Relaxed surfaces of Ta2Ru (I4/mmm)

Miller indices refer to the conventional cell with roughly a = 3.2 Å, c = 9.7 Å. A slab's termination, or an adsorbate's site, needn't be the most stable one. Unless it was free, the lattice is the bulk crystal's, which may come from another functional.

A (001) slab (6 Ru and 12 Ta atoms), relaxed in PBEsol:
18
Lattice="4.4864 0 0 0 4.4864 0 0 0 29.3902" pbc="T T F"
Ru 0 0 7.737
Ta 2.243 0 8.96
Ta 0 2.243 8.958
Ta 0 0 10.714
Ta 2.243 2.243 10.66
Ru 2.243 0 12.297
Ru 0 2.243 12.281
Ta 0 0 13.848
Ta 2.243 2.243 13.84
Ta 2.243 0 15.55
Ta 0 2.243 15.542
Ru 0 0 17.109
Ru 2.243 2.243 17.093
Ta 2.243 0 18.73
Ta 0 2.243 18.676
Ta 0 0 20.432
Ta 2.243 2.243 20.43
Ru 0 2.243 21.653

A (001) slab (3 Ru and 6 Ta atoms), relaxed in PBEsol with the first 3 atoms held:
9
Lattice="3.1724 0 0 0 3.1724 0 0 0 27.8183" pbc="T T F"
Ru 1.586 1.586 12.28
Ta 0 0 13.852
Ta 1.586 1.586 15.538
Ru 0 0 7.697
Ta 1.586 1.586 8.964
Ta 0 0 10.709
Ru 0 0 17.087
Ta 1.586 1.586 18.711
Ta 0 0 20.335

A (103) slab (7 Ru and 14 Ta atoms), relaxed in PBEsol:
21
Lattice="3.1724 0 0 -1.5862 6.7804 0 0 0 28.5127" pbc="T T F"
Ta -0.002 4.463 7.443
Ta -0.002 0.053 7.485
Ru 1.585 2.241 7.682
Ru 1.585 0.008 9.717
Ta -0.001 2.273 9.698
Ta 1.585 4.628 9.752
Ta -0.001 0.079 11.971
Ta 1.585 2.401 12.02
Ru -0.001 4.627 12.004
Ta 1.586 4.661 14.227
Ta 1.586 0.197 14.285
Ru 0 2.429 14.256
Ru 0.001 0.23 16.509
Ta 1.587 2.456 16.492
Ta 0.001 4.778 16.541
Ta 1.588 0.229 18.761
Ta 0.001 2.584 18.815
Ru 1.588 4.85 18.795
Ru 1.588 2.617 20.83
Ta 0.002 4.804 21.028
Ta 0.002 0.394 21.07

A (110) slab (7 Ru and 14 Ta atoms), relaxed in PBEsol:
21
Lattice="4.4864 0 0 -2.2432 4.8301 0 0 0 28.3592" pbc="T T F"
Ta 2.243 1.526 7.477
Ta 0 3.304 7.477
Ru 0 0 7.669
Ta 0 1.578 9.679
Ta 2.243 3.252 9.679
Ru 2.243 0 9.752
Ta 2.243 1.576 11.942
Ta 0 3.254 11.942
Ru 0 0 11.951
Ru 2.243 0 14.18
Ta 0 1.574 14.18
Ta 2.243 3.256 14.18
Ru 0 0 16.408
Ta 2.243 1.576 16.417
Ta 0 3.254 16.417
Ru 2.243 0 18.607
Ta 0 1.578 18.68
Ta 2.243 3.252 18.68
Ru 0 0 20.69
Ta 2.243 1.526 20.882
Ta 0 3.304 20.882

A (105) slab (18 Ru and 36 Ta atoms), relaxed in PBEsol:
54
Lattice="6.3447 0 0 -1.5862 9.2859 0 0 0 29.7509" pbc="T T F"
Ru 0.001 0.088 7.673
Ta 1.561 2.098 8.047
Ta 4.779 2.103 8.051
Ta -0.002 4.344 8.574
Ta 3.169 4.337 8.561
Ru 4.746 6.363 9.24
Ru 1.597 6.414 9.283
Ta 0.006 8.596 9.46
Ta 3.167 8.597 9.459
Ta -0.001 1.623 10.232
Ta 3.172 1.618 10.234
Ru 1.606 3.754 10.749
Ru 4.735 3.773 10.743
Ta 0.003 5.983 11.249
Ta 3.169 5.995 11.263
Ta 4.76 8.261 11.826
Ta 1.586 8.265 11.863
Ru 1.591 1.149 12.414
Ru 4.754 1.149 12.412
Ta -0.003 3.308 12.915
Ta 3.174 3.314 12.928
Ta 1.584 5.552 13.541
Ta 4.761 5.559 13.537
Ru -0.002 7.72 14.035
Ru 3.174 7.725 14.037
Ta -0.001 0.611 14.555
Ta 3.173 0.612 14.559
Ta 1.586 2.861 15.191
Ta 4.759 2.862 15.196
Ru -0.002 5.034 15.714
Ru 3.175 5.039 15.716
Ta 1.588 7.207 16.209
Ta 4.756 7.199 16.214
Ta 1.584 0.159 16.823
Ta 4.761 0.165 16.835
Ru 0.005 2.324 17.338
Ru 3.168 2.324 17.337
Ta 1.586 4.494 17.888
Ta 4.758 4.498 17.925
Ta 0.003 6.763 18.487
Ta 3.17 6.775 18.502
Ru 1.567 9.004 19.002
Ru 4.782 8.986 19.007
Ta 4.759 1.849 19.519
Ta 1.587 1.855 19.517
Ta 0.006 4.162 20.292
Ta 3.167 4.163 20.291
Ru 1.575 6.345 20.468
Ru 4.771 6.396 20.511
Ta 0.004 8.422 21.19
Ta 3.175 8.415 21.177
Ta -0.021 1.37 21.7
Ta 3.197 1.375 21.704
Ru 4.757 3.385 22.078

A (116) slab (10 Ru and 20 Ta atoms), relaxed in PBEsol:
30
Lattice="4.4864 0 0 0 8.2835 0 0 0 26.7339" pbc="T T F"
Ta 0 3.531 7.524
Ru 0 0.88 7.739
Ta 0 6.378 7.67
Ta 2.243 1.777 8.641
Ta 2.243 4.647 8.737
Ru 2.243 7.285 8.833
Ta 0 0.055 10.056
Ta 0 2.868 10.119
Ru 0 5.577 10.082
Ta 2.243 6.514 11.347
Ta 2.243 1.058 11.433
Ru 2.243 3.784 11.389
Ru 0 1.999 12.731
Ta 0 4.713 12.684
Ta 0 7.538 12.759
Ru 2.243 0.155 14.003
Ta 2.243 2.899 13.975
Ta 2.243 5.724 14.05
Ta 0 1.095 15.301
Ru 0 6.654 15.344
Ta 0 3.923 15.387
Ta 2.243 7.569 16.615
Ta 2.243 2.098 16.678
Ru 2.243 4.861 16.652
Ru 0 3.152 17.901
Ta 0 5.79 17.997
Ta 0 0.377 18.093
Ru 2.243 1.274 18.995
Ta 2.243 4.059 19.064
Ta 2.243 6.906 19.21
